Relaxed point defects in CdZnSn2O6 (R-3)

Each is one defect in a periodic cell, named by the atoms that it adds and removes. Nearby atoms may have rearranged, and its site needn't be the most stable one. Unless it was free, the lattice is the bulk crystal's, which may come from another functional.

Zn in place of one Sn atom (Cd22O132Sn43Zn23, charge -2), loosely relaxed in r2SCAN:
220
Lattice="10.7795 -9.3353 0 -10.7795 -3.1118 9.7061 -2.6949 -10.8912 -9.7061" pbc="T T T"
O 7.291 -18.559 -8.51
O 4.339 -17.08 -8.511
O 1.845 -15.702 -8.514
O -0.794 -13.893 -8.518
O -0.853 -11.039 -8.515
Sn -0.001 -15.564 -7.595
Sn 5.392 -15.56 -7.592
Sn -2.693 -10.892 -7.586
Sn 2.691 -17.116 -7.179
Sn 8.086 -17.114 -7.18
Sn -0.002 -12.45 -7.182
O 3.367 -18.772 -6.223
O 0.924 -16.864 -6.219
O 6.313 -16.869 -6.224
O -1.594 -15.712 -6.23
O 3.797 -15.711 -6.219
O 0.669 -14.109 -6.226
O 6.047 -14.112 -6.219
O -1.77 -12.2 -6.222
O 3.615 -12.202 -6.23
O -4.285 -11.04 -6.22
O 1.101 -11.043 -6.226
O -2.024 -9.438 -6.221
Cd -0.007 -18.68 -5.317
Cd 5.392 -18.674 -5.307
Cd -2.693 -14.009 -5.309
Cd 2.698 -14.001 -5.313
Cd 0.007 -9.332 -5.311
Cd 2.696 -20.229 -4.384
Cd 0.002 -15.56 -4.384
Cd 5.396 -15.568 -4.378
Cd -2.692 -10.892 -4.359
Cd 2.703 -10.882 -4.385
Cd -0.001 -6.221 -4.392
O -0.682 -20.12 -3.473
O 1.591 -18.524 -3.48
O -0.922 -17.364 -3.475
O 4.463 -17.375 -3.48
O -3.352 -15.452 -3.475
O 2.034 -15.458 -3.483
O 7.428 -15.453 -3.485
O -6.492 -13.853 -3.485
O -1.097 -13.856 -3.484
O 4.294 -13.854 -3.479
O -9.014 -12.702 -3.482
O -3.623 -12.707 -3.495
O 1.771 -12.7 -3.482
O 7.171 -12.684 -3.476
O -6.059 -10.792 -3.483
O -0.655 -10.789 -3.495
O 4.724 -10.783 -3.478
O -3.802 -9.175 -3.497
O 1.587 -9.181 -3.477
O -0.922 -8.027 -3.486
O -1.098 -4.517 -3.478
Sn -0.006 -21.779 -2.524
Sn -2.692 -17.112 -2.512
Sn 2.697 -17.117 -2.517
Sn -5.383 -12.445 -2.509
Sn -0.004 -12.445 -2.509
Sn 5.396 -12.439 -2.525
Sn -2.691 -7.784 -2.513
Sn 2.693 -7.778 -2.516
Sn 0.001 -18.671 -2.106
Sn -8.082 -14.007 -2.113
Sn -2.688 -13.984 -2.097
Sn 2.698 -14 -2.109
Sn -5.375 -9.347 -2.097
Sn -0.017 -9.341 -2.098
Sn 5.387 -9.329 -2.106
Sn -2.694 -4.663 -2.111
O -1.641 -21.818 -1.174
O 0.802 -20.342 -1.189
O -1.837 -18.522 -1.178
O -4.34 -17.146 -1.173
O 1.047 -17.145 -1.19
O -7.291 -15.679 -1.189
O -1.898 -15.67 -1.186
O 3.492 -15.67 -1.188
O -9.927 -13.86 -1.189
O -4.547 -13.886 -1.218
O 0.863 -13.861 -1.188
O 6.241 -13.851 -1.189
O -7.042 -12.489 -1.189
O -1.642 -12.474 -1.192
O 3.749 -12.476 -1.188
O -4.588 -11.008 -1.196
O 0.826 -10.999 -1.218
O 6.18 -11.002 -1.176
O -7.231 -9.191 -1.19
O -1.849 -9.187 -1.194
O 3.546 -9.187 -1.175
O -4.361 -7.784 -1.223
O 1.048 -7.814 -1.187
O 6.439 -7.812 -1.165
O -1.901 -6.326 -1.191
O 3.489 -6.335 -1.178
O 0.851 -4.525 -1.186
O -1.645 -3.143 -1.178
Zn -2.692 -20.221 -0.489
Zn -10.776 -15.563 -0.491
Zn -5.385 -15.559 -0.472
Zn 0 -15.55 -0.479
Zn -8.07 -10.898 -0.484
Zn 2.695 -10.888 -0.475
Zn 8.082 -10.886 -0.487
Zn -5.391 -6.222 -0.477
Zn -0.009 -6.236 -0.485
Zn 5.391 -6.224 -0.483
Zn -2.693 -10.891 -0.176
Zn -8.087 -17.112 0.478
Zn -2.695 -17.091 0.506
Zn 2.717 -17.129 0.504
Zn -10.777 -12.451 0.487
Zn -5.37 -12.449 0.529
Zn -0.01 -12.433 0.528
Zn 5.39 -12.446 0.489
Zn -2.708 -7.797 0.515
Zn 2.67 -7.798 0.502
Zn 8.086 -7.773 0.494
Zn -0.001 -3.119 0.491
O -1.049 -20.198 1.189
O -3.543 -18.811 1.194
O -6.188 -17.007 1.192
O -0.79 -17.008 1.182
O -9.138 -15.526 1.186
O -3.741 -15.51 1.197
O 1.651 -15.54 1.192
O -6.256 -14.161 1.179
O -0.845 -14.16 1.179
O 4.536 -14.149 1.185
O -8.885 -12.334 1.191
O -3.522 -12.35 1.153
O 1.915 -12.338 1.178
O -6.448 -10.862 1.177
O -1.021 -10.882 1.158
O 4.346 -10.855 1.19
O -8.945 -9.487 1.177
O 1.824 -9.489 1.196
O 7.235 -9.476 1.196
O -3.543 -9.446 1.153
O -6.171 -7.678 1.192
O -0.793 -7.657 1.177
O 4.585 -7.665 1.195
O -3.743 -6.173 1.175
O 1.649 -6.185 1.18
O -0.847 -4.813 1.191
O -3.487 -2.994 1.19
O -1.044 -1.524 1.193
Sn 0.001 -18.67 2.108
Sn -8.084 -14 2.112
Sn 2.688 -14.004 2.107
Sn -2.701 -13.917 2.116
Sn -5.313 -9.373 2.114
Sn -0.075 -9.384 2.117
Sn 5.39 -9.331 2.112
Sn -2.691 -4.672 2.111
Sn -5.382 -15.555 2.521
Sn -0.015 -15.552 2.523
Sn -8.069 -10.881 2.522
Sn 2.685 -10.884 2.52
Sn -5.387 -6.232 2.517
Sn 0 -6.244 2.522
Sn -2.691 -1.554 2.526
Zn -2.698 -10.888 2.706
O -1.592 -18.82 3.482
O -1.789 -15.331 3.455
O -4.309 -14.162 3.494
O 1.1 -14.147 3.481
O -7.419 -12.551 3.484
O -2.052 -12.593 3.535
O 3.37 -12.547 3.473
O 0.944 -10.65 3.496
O -9.851 -10.639 3.475
O -4.497 -10.599 3.534
O 6.317 -10.639 3.482
O -6.996 -9.452 3.453
O -1.544 -9.479 3.537
O 3.807 -9.488 3.485
O -10.115 -7.88 3.48
O -4.721 -7.859 3.491
O 0.698 -7.887 3.454
O -7.157 -5.96 3.481
O -1.769 -5.97 3.485
O -4.288 -4.81 3.475
O -2.025 -3.214 3.48
Cd -2.698 -17.106 4.385
Cd -5.35 -12.416 4.354
Cd -0.051 -12.424 4.351
Cd -8.079 -7.774 4.382
Cd -2.689 -7.828 4.353
Cd -5.389 -3.115 4.388
Cd -2.687 -13.982 5.288
Cd -5.379 -9.349 5.287
Cd -0.02 -9.335 5.29
Cd -8.102 -4.656 5.306
Cd -2.687 -4.677 5.32
O -0.665 -13.902 6.242
O 1.589 -12.297 6.231
O -6.319 -11.14 6.241
O -8.757 -9.232 6.229
O -6.488 -7.645 6.23
O -1.098 -7.625 6.243
O -9.004 -6.473 6.231
O -3.615 -6.475 6.227
O -6.067 -4.569 6.227
O -3.797 -12.301 6.259
O -0.919 -11.138 6.259
O -3.367 -9.227 6.259
Sn -2.694 -10.889 7.196
Sn -10.778 -6.223 7.188
Sn -5.387 -6.23 7.176
Sn 0 -12.448 7.601
Sn -8.083 -7.785 7.597
Sn -2.69 -7.775 7.6
O -1.84 -12.299 8.54
O -1.9 -9.445 8.541
O -4.538 -7.63 8.528
O -7.035 -6.259 8.519
O -9.981 -4.782 8.53
